Relaxed structures: Pbcm TlF(100) on R-3m Sb2Te3(0001)

3 cells of TlF(100) on 5 of Sb2Te3(0001), with [01-1] along [10-10]; the film is strained by +2.6% and −4.5% in the plane and +1.1% along its normal. The learned potential PET-MAD placed the film on the substrate, for up to three pairs of terminations. DFT then relaxed up to 6 Å on each side of the interface, with the rest of the substrate held and the rest of the film rigid, and the same atoms of each slab alone.

The interface (36 F, 30 Sb, 45 Te and 36 Tl atoms), relaxed in r2SCAN+rVV10:
147
Lattice="0 7.4168 0 -10.7052 -3.7084 0 0 0 60.48" pbc="T T F"
Te -8.559 0 6.797
Te -4.277 0 6.797
Te -10.701 3.709 6.797
Te -6.418 3.709 6.797
Te -2.136 3.709 6.797
Sb -8.56 -2.469 8.488
Sb -10.701 1.239 8.488
Sb -6.419 1.239 8.488
Sb -2.137 1.239 8.488
Sb -4.278 4.948 8.488
Te -10.703 -1.234 10.461
Te -6.421 -1.234 10.461
Te -8.562 2.474 10.461
Te -4.28 2.474 10.461
Te -2.139 6.183 10.461
Sb -8.564 0 12.428
Sb -4.282 0 12.428
Sb 0 0 12.428
Sb -6.423 3.708 12.428
Sb -2.141 3.708 12.428
Te -8.564 -2.472 14.129
Te -6.423 1.236 14.129
Te -2.141 1.236 14.129
Te -4.282 4.944 14.129
Te 0 4.944 14.129
Te -6.423 -1.236 17.158
Te -8.564 2.472 17.158
Te -4.282 2.472 17.158
Te 0 2.472 17.158
Te -2.141 6.181 17.158
Sb -8.564 0 18.859
Sb -4.282 0 18.859
Sb 0 0 18.859
Sb -6.423 3.708 18.859
Sb -2.141 3.708 18.859
Te -8.564 -2.472 20.833
Te -6.423 1.236 20.833
Te -2.141 1.236 20.833
Te -4.282 4.944 20.833
Te 0 4.944 20.833
Sb -6.423 -1.236 22.807
Sb -8.564 2.472 22.807
Sb -4.282 2.472 22.807
Sb 0 2.472 22.807
Sb -2.141 6.181 22.807
Te -8.564 0 24.508
Te -4.282 0 24.508
Te 0 0 24.508
Te -6.423 3.708 24.508
Te -2.141 3.708 24.508
Te -8.564 -2.472 27.537
Te -6.423 1.236 27.537
Te -2.141 1.236 27.537
Te -4.282 4.944 27.537
Te 0 4.944 27.537
Sb -6.423 -1.236 29.238
Sb -8.564 2.472 29.238
Sb -4.282 2.472 29.238
Sb 0 2.472 29.238
Sb -2.141 6.181 29.238
Te -8.566 -0.007 31.229
Te -4.281 -0.001 31.231
Te -10.7 3.701 31.232
Te -6.423 3.695 31.222
Te -2.139 3.694 31.226
Sb -8.559 -2.491 33.217
Sb -6.427 1.214 33.207
Sb -2.139 1.212 33.209
Sb -4.284 4.929 33.214
Sb -0.007 4.925 33.218
Te -10.686 -1.259 34.908
Te -6.405 -1.26 34.921
Te -8.58 2.454 34.909
Te -4.28 2.457 34.887
Te -2.156 6.15 34.921
Tl -7.873 0.545 38.182
Tl -4.248 0.582 38.182
Tl -0.73 0.551 38.182
Tl -7.818 4.324 38.182
Tl -4.303 4.299 38.183
Tl -0.681 4.331 38.182
F -6.139 2.336 38.932
F -2.411 2.535 38.931
F -9.729 -1.37 38.96
F -5.982 -1.169 38.981
F -9.525 2.536 38.962
F -2.569 6.047 38.981
F -7.947 0.481 40.611
F -0.807 0.481 40.611
F -4.173 0.678 40.609
F -4.378 4.195 40.609
F -7.742 4.39 40.612
F -0.606 4.392 40.612
Tl -9.657 -1.299 41.378
Tl -6.037 -1.248 41.392
Tl -6.085 2.406 41.359
Tl -9.599 2.462 41.379
Tl -2.466 2.466 41.358
Tl -2.515 6.123 41.392
Tl -7.889 0.534 44.31
Tl -0.753 0.534 44.31
Tl -4.231 0.629 44.312
Tl -4.321 4.242 44.31
Tl -7.799 4.337 44.312
Tl -0.662 4.337 44.312
F -9.796 -1.45 45.083
F -5.887 -1.102 45.084
F -6.228 2.259 45.083
F -9.455 2.606 45.084
F -2.318 2.606 45.084
F -2.659 5.967 45.083
F -8.012 0.408 46.74
F -0.875 0.409 46.74
F -4.1 0.745 46.741
F -4.444 4.117 46.74
F -7.669 4.454 46.741
F -0.532 4.454 46.741
Tl -9.672 -1.32 47.511
Tl -6.018 -1.224 47.51
Tl -6.104 2.388 47.511
Tl -9.586 2.484 47.51
Tl -2.449 2.484 47.51
Tl -2.535 6.097 47.511
Tl -7.877 0.556 50.453
Tl -4.248 0.608 50.455
Tl -0.74 0.556 50.453
Tl -7.816 4.316 50.455
Tl -4.309 4.264 50.453
Tl -0.679 4.316 50.455
F -9.73 -1.39 51.224
F -5.955 -1.153 51.225
F -6.162 2.318 51.224
F -9.523 2.555 51.225
F -2.386 2.555 51.225
F -2.594 6.027 51.224
F -7.948 0.483 52.882
F -0.812 0.483 52.882
F -4.163 0.685 52.882
F -4.38 4.191 52.882
F -7.731 4.394 52.882
F -0.594 4.394 52.882
Tl -9.66 -1.293 53.658
Tl -6.042 -1.239 53.657
Tl -6.091 2.416 53.658
Tl -9.61 2.469 53.657
Tl -2.473 2.469 53.657
Tl -2.523 6.124 53.658

The strained slab of Pbcm TlF(100) alone (36 F and 36 Tl atoms), relaxed in r2SCAN+rVV10:
72
Lattice="0 7.4168 0 -10.7052 -3.7084 0 0 0 28.8" pbc="T T F"
Tl -7.863 0.547 6.659
Tl -0.726 0.547 6.658
Tl -4.253 0.594 6.659
Tl -7.821 4.302 6.66
Tl -4.295 4.255 6.658
Tl -0.684 4.302 6.659
F -9.719 -1.372 7.438
F -5.965 -1.197 7.438
F -6.15 2.337 7.438
F -9.534 2.512 7.438
F -2.397 2.512 7.439
F -2.582 6.045 7.439
F -7.935 0.465 9.073
F -0.798 0.465 9.072
F -4.181 0.674 9.073
F -4.366 4.173 9.072
F -7.749 4.382 9.074
F -0.613 4.383 9.073
Tl -9.653 -1.308 9.855
Tl -6.032 -1.262 9.856
Tl -9.6 2.447 9.856
Tl -6.085 2.4 9.855
Tl -2.464 2.447 9.857
Tl -2.517 6.108 9.857
Tl -7.888 0.521 12.8
Tl -0.751 0.521 12.8
Tl -4.229 0.615 12.802
Tl -4.319 4.229 12.8
Tl -7.797 4.324 12.802
Tl -0.661 4.324 12.802
F -9.794 -1.463 13.573
F -5.885 -1.116 13.574
F -6.226 2.245 13.573
F -9.453 2.593 13.574
F -2.317 2.593 13.574
F -2.657 5.954 13.573
F -8.011 0.395 15.23
F -0.874 0.395 15.23
F -4.098 0.732 15.231
F -4.442 4.104 15.23
F -7.667 4.44 15.231
F -0.53 4.44 15.231
Tl -9.67 -1.334 16.001
Tl -6.016 -1.237 16
Tl -6.102 2.375 16.001
Tl -9.584 2.471 16
Tl -2.447 2.471 16
Tl -2.534 6.083 16.001
Tl -7.875 0.543 18.943
Tl -0.738 0.543 18.943
Tl -4.246 0.594 18.945
Tl -7.814 4.303 18.945
Tl -4.307 4.251 18.943
Tl -0.678 4.303 18.945
F -9.729 -1.404 19.714
F -5.953 -1.166 19.715
F -6.16 2.305 19.714
F -9.521 2.542 19.715
F -2.385 2.542 19.715
F -2.592 6.013 19.714
F -7.947 0.47 21.372
F -0.81 0.47 21.372
F -4.161 0.672 21.372
F -4.378 4.178 21.372
F -7.729 4.38 21.372
F -0.593 4.38 21.372
Tl -9.658 -1.306 22.148
Tl -6.04 -1.253 22.147
Tl -6.089 2.402 22.148
Tl -9.608 2.456 22.147
Tl -2.471 2.456 22.147
Tl -2.521 6.111 22.148
